Relaxed structures from a DFT study of Ni(EtCp)2 adsorbed on Ni(111)

They can include metastable forms and reference structures, such as a clean host or a free molecule. Learned potentials proposed many of the starting structures, and made any amorphous part.

A slab (C14H18Ni101, net moment 62.7 μB), relaxed in rev-vdW-DF2 with the first 50 atoms held:
133
Lattice="12.3637 0 0 -6.1818 10.7072 0 0 0 25" pbc="T T F"
Ni 0 0 6
Ni 2.473 0 6
Ni 4.946 0 6
Ni 7.418 0 6
Ni 9.891 0 6
Ni -1.236 2.141 6
Ni 1.236 2.141 6
Ni 3.709 2.141 6
Ni 6.182 2.141 6
Ni 8.655 2.141 6
Ni -2.473 4.283 6
Ni 0 4.283 6
Ni 2.473 4.283 6
Ni 4.946 4.283 6
Ni 7.418 4.283 6
Ni -3.709 6.424 6
Ni -1.236 6.424 6
Ni 1.236 6.424 6
Ni 3.709 6.424 6
Ni 6.182 6.424 6
Ni -4.946 8.566 6
Ni -2.473 8.566 6
Ni 0 8.566 6
Ni 2.473 8.566 6
Ni 4.946 8.566 6
Ni 0 1.428 8.019
Ni 2.473 1.428 8.019
Ni 4.946 1.428 8.019
Ni 7.418 1.428 8.019
Ni 9.891 1.428 8.019
Ni -1.236 3.569 8.019
Ni 1.236 3.569 8.019
Ni 3.709 3.569 8.019
Ni 6.182 3.569 8.019
Ni 8.655 3.569 8.019
Ni -2.473 5.71 8.019
Ni 0 5.71 8.019
Ni 2.473 5.71 8.019
Ni 4.946 5.71 8.019
Ni 7.418 5.71 8.019
Ni -3.709 7.852 8.019
Ni -1.236 7.852 8.019
Ni 1.236 7.852 8.019
Ni 3.709 7.852 8.019
Ni 6.182 7.852 8.019
Ni -4.946 9.993 8.019
Ni -2.473 9.993 8.019
Ni 0 9.993 8.019
Ni 2.473 9.993 8.019
Ni 4.946 9.993 8.019
Ni 1.241 0.706 10.046
Ni 3.699 0.705 10.049
Ni 6.183 0.714 10.028
Ni 8.659 0.714 10.032
Ni 11.14 0.705 10.047
Ni -0.001 2.853 10.026
Ni 2.478 2.854 10.024
Ni 4.949 2.852 10.031
Ni 7.421 2.853 10.034
Ni 9.893 2.851 10.032
Ni -1.237 4.994 10.032
Ni 1.238 4.995 10.035
Ni 3.713 4.994 10.033
Ni 6.187 4.994 10.03
Ni 8.654 4.996 10.031
Ni -2.475 7.138 10.029
Ni 0.001 7.136 10.034
Ni 2.474 7.137 10.035
Ni 4.948 7.133 10.023
Ni -1.239 9.279 10.027
Ni 1.238 9.28 10.031
Ni 3.709 9.281 10.025
Ni 6.191 9.277 10.044
Ni 7.421 7.154 10.054
Ni -3.718 9.286 10.059
Ni 4.962 0.002 12.012
Ni 7.419 0.001 12.032
Ni -1.242 2.15 12.028
Ni 6.184 2.143 12.033
Ni 8.653 2.141 12.035
Ni 1.233 2.182 11.998
Ni 3.719 2.157 12.021
Ni -0.004 4.288 12.034
Ni 2.474 4.288 12.034
Ni 4.945 4.282 12.035
Ni 7.417 4.279 12.035
Ni 9.889 4.28 12.033
Ni -1.232 6.416 12.032
Ni 1.234 6.423 12.036
Ni 3.702 6.417 12.034
Ni 6.169 6.407 12.019
Ni 8.659 6.408 12.023
Ni -2.445 8.542 12.012
Ni 4.904 8.543 11.997
Ni 0.007 8.563 12.028
Ni 2.463 8.565 12.035
Ni 3.695 10.705 12.03
Ni 2.501 0.023 12.144
Ni 12.348 -0.001 12.073
Ni 7.416 8.542 12.143
C -5.141 10.048 13.809
H 6.243 10.571 13.971
C 2.294 0.021 14.204
C 7.365 8.65 14.272
H 2.34 1.089 14.422
H 6.539 7.953 14.416
H -0.957 9.799 14.422
C -3.682 8.489 14.853
C -3.021 9.76 14.873
H 4.654 1.46 14.971
H 0.074 2.006 15.123
H -3.244 7.54 15.161
C -1.609 10.013 15.299
H 10.781 2.579 15.359
H 10.78 0.119 15.65
C 4.846 0.731 15.775
C -0.733 2.103 15.868
H 5.9 0.843 16.065
H -1.327 9.275 16.068
Ni -4.61 9.696 16.153
C 11.222 0.748 16.444
H 4.217 0.994 16.64
H -0.383 2.789 16.654
C 6.145 10.694 17.121
H 10.408 0.897 17.177
H 5.309 8.611 17.202
C 6.122 9.294 17.442
H 1.564 1.522 17.482
C 1.219 0.496 17.583
C -5.029 8.951 18.11
C -4.23 10.131 18.19
H 7.612 7.964 18.469
H -3.238 10.205 18.63

A slab (C14H18Ni101, net moment 62.6 μB), relaxed in rev-vdW-DF2 with the first 50 atoms held:
133
Lattice="12.3637 0 0 -6.1818 10.7072 0 0 0 25" pbc="T T F"
Ni 0 0 6
Ni 2.473 0 6
Ni 4.946 0 6
Ni 7.418 0 6
Ni 9.891 0 6
Ni -1.236 2.141 6
Ni 1.236 2.141 6
Ni 3.709 2.141 6
Ni 6.182 2.141 6
Ni 8.655 2.141 6
Ni -2.473 4.283 6
Ni 0 4.283 6
Ni 2.473 4.283 6
Ni 4.946 4.283 6
Ni 7.418 4.283 6
Ni -3.709 6.424 6
Ni -1.236 6.424 6
Ni 1.236 6.424 6
Ni 3.709 6.424 6
Ni 6.182 6.424 6
Ni -4.946 8.566 6
Ni -2.473 8.566 6
Ni 0 8.566 6
Ni 2.473 8.566 6
Ni 4.946 8.566 6
Ni 0 1.428 8.019
Ni 2.473 1.428 8.019
Ni 4.946 1.428 8.019
Ni 7.418 1.428 8.019
Ni 9.891 1.428 8.019
Ni -1.236 3.569 8.019
Ni 1.236 3.569 8.019
Ni 3.709 3.569 8.019
Ni 6.182 3.569 8.019
Ni 8.655 3.569 8.019
Ni -2.473 5.71 8.019
Ni 0 5.71 8.019
Ni 2.473 5.71 8.019
Ni 4.946 5.71 8.019
Ni 7.418 5.71 8.019
Ni -3.709 7.852 8.019
Ni -1.236 7.852 8.019
Ni 1.236 7.852 8.019
Ni 3.709 7.852 8.019
Ni 6.182 7.852 8.019
Ni -4.946 9.993 8.019
Ni -2.473 9.993 8.019
Ni 0 9.993 8.019
Ni 2.473 9.993 8.019
Ni 4.946 9.993 8.019
Ni 1.24 0.707 10.045
Ni 6.183 0.715 10.028
Ni 8.659 0.715 10.032
Ni 11.14 0.706 10.046
Ni -0.003 2.854 10.024
Ni 2.478 2.856 10.023
Ni 4.949 2.853 10.03
Ni 7.421 2.854 10.034
Ni 9.892 2.852 10.032
Ni -1.237 4.995 10.032
Ni 1.238 4.996 10.035
Ni 3.713 4.995 10.033
Ni 6.186 4.995 10.03
Ni 8.654 4.997 10.032
Ni -2.475 7.138 10.029
Ni 0 7.137 10.034
Ni 2.474 7.138 10.035
Ni 4.949 7.134 10.024
Ni -1.239 9.28 10.028
Ni 1.238 9.281 10.031
Ni 3.709 9.282 10.026
Ni 6.191 9.278 10.045
Ni 3.697 0.705 10.051
Ni 7.421 7.153 10.052
Ni -3.718 9.287 10.06
Ni 4.96 0.003 12.013
Ni 7.419 0.002 12.032
Ni 9.877 -0.001 12.03
Ni 6.183 2.144 12.033
Ni 8.652 2.142 12.035
Ni -1.244 2.153 12.026
Ni 1.232 2.188 11.994
Ni 3.719 2.16 12.021
Ni -0.005 4.291 12.033
Ni 2.474 4.291 12.034
Ni 4.945 4.284 12.034
Ni 7.417 4.28 12.035
Ni 9.889 4.282 12.033
Ni -1.233 6.418 12.033
Ni 1.235 6.426 12.036
Ni 3.703 6.419 12.034
Ni 6.171 6.409 12.02
Ni 8.659 6.409 12.024
Ni -2.446 8.544 12.015
Ni 4.907 8.545 11.998
Ni 0.007 8.565 12.029
Ni 2.464 8.566 12.035
Ni 2.493 0.027 12.146
Ni 12.349 0.004 12.071
Ni 7.421 8.537 12.143
C -5.128 10.105 13.802
H -6.114 10.619 13.96
C 2.295 0.078 14.232
C -4.982 8.699 14.239
H 2.359 1.152 14.416
H 6.544 8.023 14.417
H -0.948 9.846 14.43
C -3.682 8.55 14.865
C -3.013 9.817 14.883
H 4.675 1.512 14.966
H 0.073 2.092 15.064
H -3.25 7.604 15.189
H 10.786 2.683 15.303
C -1.599 10.067 15.306
H 10.772 0.226 15.626
C 4.859 0.786 15.776
C -0.728 2.206 15.813
H 5.911 0.895 16.072
H -1.32 9.331 16.078
Ni -4.603 9.808 16.145
C 11.22 0.863 16.41
H 4.225 1.056 16.635
H -0.367 2.901 16.587
C -0.043 0.103 17.095
H 10.408 1.028 17.143
H 5.305 8.727 17.174
C 6.114 9.413 17.418
H 1.551 1.644 17.468
C 1.209 0.618 17.57
C -5.037 9.075 18.094
C -4.245 10.259 18.188
H 7.603 8.088 18.457
H -3.258 10.335 18.637

A slab (C14H18Ni101, net moment 63 μB), relaxed in rev-vdW-DF2 with the first 50 atoms held:
133
Lattice="12.3637 0 0 -6.1818 10.7072 0 0 0 25" pbc="T T F"
Ni 0 0 6
Ni 2.473 0 6
Ni 4.946 0 6
Ni 7.418 0 6
Ni 9.891 0 6
Ni -1.236 2.141 6
Ni 1.236 2.141 6
Ni 3.709 2.141 6
Ni 6.182 2.141 6
Ni 8.655 2.141 6
Ni -2.473 4.283 6
Ni 0 4.283 6
Ni 2.473 4.283 6
Ni 4.946 4.283 6
Ni 7.418 4.283 6
Ni -3.709 6.424 6
Ni -1.236 6.424 6
Ni 1.236 6.424 6
Ni 3.709 6.424 6
Ni 6.182 6.424 6
Ni -4.946 8.566 6
Ni -2.473 8.566 6
Ni 0 8.566 6
Ni 2.473 8.566 6
Ni 4.946 8.566 6
Ni 0 1.428 8.019
Ni 2.473 1.428 8.019
Ni 4.946 1.428 8.019
Ni 7.418 1.428 8.019
Ni 9.891 1.428 8.019
Ni -1.236 3.569 8.019
Ni 1.236 3.569 8.019
Ni 3.709 3.569 8.019
Ni 6.182 3.569 8.019
Ni 8.655 3.569 8.019
Ni -2.473 5.71 8.019
Ni 0 5.71 8.019
Ni 2.473 5.71 8.019
Ni 4.946 5.71 8.019
Ni 7.418 5.71 8.019
Ni -3.709 7.852 8.019
Ni -1.236 7.852 8.019
Ni 1.236 7.852 8.019
Ni 3.709 7.852 8.019
Ni 6.182 7.852 8.019
Ni -4.946 9.993 8.019
Ni -2.473 9.993 8.019
Ni 0 9.993 8.019
Ni 2.473 9.993 8.019
Ni 4.946 9.993 8.019
Ni 1.223 0.707 10.046
Ni 3.706 0.715 10.033
Ni 6.179 0.716 10.03
Ni 8.658 0.713 10.03
Ni -0.007 2.849 10.033
Ni 9.901 2.847 10.043
Ni 2.474 2.855 10.027
Ni 4.946 2.856 10.033
Ni 7.421 2.855 10.033
Ni -1.236 4.995 10.028
Ni 1.239 4.994 10.031
Ni 3.712 4.995 10.032
Ni 6.184 4.996 10.032
Ni 8.655 4.995 10.033
Ni -2.473 7.138 10.035
Ni 0 7.136 10.035
Ni 2.474 7.135 10.03
Ni 4.948 7.138 10.027
Ni 7.418 7.141 10.034
Ni -3.71 9.281 10.03
Ni -1.237 9.28 10.035
Ni 1.235 9.278 10.03
Ni 3.711 9.281 10.034
Ni 11.132 0.711 10.06
Ni 6.181 9.296 10.056
Ni 2.478 -0.001 12.024
Ni 4.939 0.002 12.035
Ni 3.713 2.146 12.033
Ni 6.177 2.144 12.034
Ni 1.261 2.16 11.997
Ni 8.639 2.15 12.017
Ni -2.476 4.297 12.02
Ni 0.001 4.299 12.015
Ni 2.476 4.29 12.032
Ni 4.946 4.286 12.034
Ni 7.415 4.287 12.035
Ni -1.241 6.428 12.035
Ni 1.233 6.425 12.035
Ni 3.705 6.423 12.029
Ni 6.182 6.421 12.027
Ni 8.651 6.427 12.037
Ni 4.942 8.549 12.015
Ni -4.94 8.568 12.026
Ni -2.475 8.567 12.035
Ni -0.008 8.565 12.035
Ni 2.455 8.554 12.024
Ni 1.213 10.703 12.02
Ni 3.673 10.688 12.037
Ni -1.223 2.141 12.119
Ni 0.001 0.01 12.204
C -0.97 1.738 14.075
C -0.229 0.456 14.206
H 5.13 8.167 14.224
H -0.478 2.676 14.354
H 0.819 0.474 14.521
C 10.019 1.46 14.521
H 9.198 2.182 14.506
C 9.878 0.055 14.782
H -4.886 8.791 14.821
C 5.021 10.204 14.825
H 2.764 10.223 14.95
C 5.322 8.774 15.146
H -2.091 4.183 15.377
C 6.753 8.507 15.603
H 6.899 7.437 15.806
H 4.591 8.408 15.885
H -2.773 5.566 16.247
Ni 10.779 0.905 16.317
C -2.174 4.652 16.369
H 6.993 9.073 16.516
H -1.165 4.959 16.68
H 8.519 3.455 17.062
H 0.09 2.986 17.326
C 9.54 3.715 17.389
C -0.649 2.249 17.633
C 10.292 2.448 17.678
C -0.377 0.904 18.015
H 0.606 0.442 18.067
C 9.704 1.223 18.148
C 10.737 0.27 18.342
H 8.638 1.053 18.283
H 9.416 4.257 18.345
H 4.429 9.948 18.666

A slab (C14H18Ni101, net moment 62.6 μB), relaxed in rev-vdW-DF2 with the first 50 atoms held:
133
Lattice="12.3637 0 0 -6.1818 10.7072 0 0 0 25" pbc="T T F"
Ni 0 0 6
Ni 2.473 0 6
Ni 4.946 0 6
Ni 7.418 0 6
Ni 9.891 0 6
Ni -1.236 2.141 6
Ni 1.236 2.141 6
Ni 3.709 2.141 6
Ni 6.182 2.141 6
Ni 8.655 2.141 6
Ni -2.473 4.283 6
Ni 0 4.283 6
Ni 2.473 4.283 6
Ni 4.946 4.283 6
Ni 7.418 4.283 6
Ni -3.709 6.424 6
Ni -1.236 6.424 6
Ni 1.236 6.424 6
Ni 3.709 6.424 6
Ni 6.182 6.424 6
Ni -4.946 8.566 6
Ni -2.473 8.566 6
Ni 0 8.566 6
Ni 2.473 8.566 6
Ni 4.946 8.566 6
Ni 0 1.428 8.019
Ni 2.473 1.428 8.019
Ni 4.946 1.428 8.019
Ni 7.418 1.428 8.019
Ni 9.891 1.428 8.019
Ni -1.236 3.569 8.019
Ni 1.236 3.569 8.019
Ni 3.709 3.569 8.019
Ni 6.182 3.569 8.019
Ni 8.655 3.569 8.019
Ni -2.473 5.71 8.019
Ni 0 5.71 8.019
Ni 2.473 5.71 8.019
Ni 4.946 5.71 8.019
Ni 7.418 5.71 8.019
Ni -3.709 7.852 8.019
Ni -1.236 7.852 8.019
Ni 1.236 7.852 8.019
Ni 3.709 7.852 8.019
Ni 6.182 7.852 8.019
Ni -4.946 9.993 8.019
Ni -2.473 9.993 8.019
Ni 0 9.993 8.019
Ni 2.473 9.993 8.019
Ni 4.946 9.993 8.019
Ni 1.237 0.715 10.032
Ni 3.714 0.714 10.03
Ni 8.648 0.714 10.047
Ni 11.129 0.716 10.027
Ni 4.959 2.846 10.048
Ni 7.417 2.848 10.043
Ni 9.879 2.847 10.049
Ni -0.003 2.856 10.032
Ni 2.473 2.856 10.03
Ni -1.236 4.993 10.031
Ni 1.235 4.995 10.033
Ni 3.706 4.994 10.029
Ni 6.179 4.996 10.023
Ni 8.659 4.996 10.025
Ni -2.47 7.137 10.03
Ni 0.002 7.137 10.029
Ni 2.471 7.137 10.031
Ni 4.944 7.136 10.033
Ni 7.419 7.138 10.035
Ni -3.709 9.28 10.032
Ni -1.233 9.282 10.031
Ni 3.708 9.276 10.024
Ni 6.182 9.28 10.035
Ni 6.194 0.715 10.058
Ni 1.237 9.293 10.052
Ni 0.004 0.001 12.034
Ni -1.232 2.143 12.031
Ni 1.229 2.144 12.033
Ni 3.686 2.146 12.016
Ni -2.473 4.294 12.029
Ni -0.004 4.284 12.034
Ni 2.466 4.285 12.033
Ni 4.933 4.303 12.015
Ni 7.415 4.328 11.998
Ni -3.71 6.433 12.034
Ni -1.242 6.422 12.031
Ni 1.232 6.42 12.032
Ni 3.705 6.424 12.034
Ni 6.176 6.433 12.034
Ni -0.009 8.547 12.018
Ni 2.48 8.548 12.022
Ni -2.486 8.559 12.026
Ni 4.947 8.561 12.033
Ni 7.414 8.567 12.037
Ni -3.722 10.706 12.031
Ni -1.272 10.694 12.022
Ni 3.744 10.691 11.999
Ni 6.158 2.156 12.116
Ni 8.654 2.152 12.081
Ni 1.249 10.672 12.154
C 7.563 1.525 13.825
H 8.496 2.107 14.023
C 7.517 0.1 14.209
C 6.255 2.085 14.241
H -0.36 8.498 14.33
H 6.034 3.146 14.364
H 2.231 10.242 14.479
C 5.419 1.007 14.734
C 0.035 10.524 14.814
H 4.36 1.093 14.968
H 8.193 4.249 14.996
H -2.566 9.397 15.058
C -0.411 9.155 15.23
H 8.338 5.844 15.743
C -1.82 9.088 15.808
H 0.33 8.734 15.931
C 8.369 4.765 15.954
H -2.062 8.058 16.107
Ni 6.785 1.273 16.152
H 9.389 4.518 16.284
H 6.319 4.69 16.656
H -1.927 9.737 16.691
H 9.371 2.195 16.969
C 7.322 4.389 17.003
C 8.369 1.997 17.345
C 7.287 2.939 17.391
C 7.899 0.745 17.844
C 6.155 2.254 17.946
H 7.505 4.98 17.921
H 2.3 10.538 17.925
H 5.171 2.693 18.101
C 6.526 0.908 18.226
H 5.883 0.135 18.639
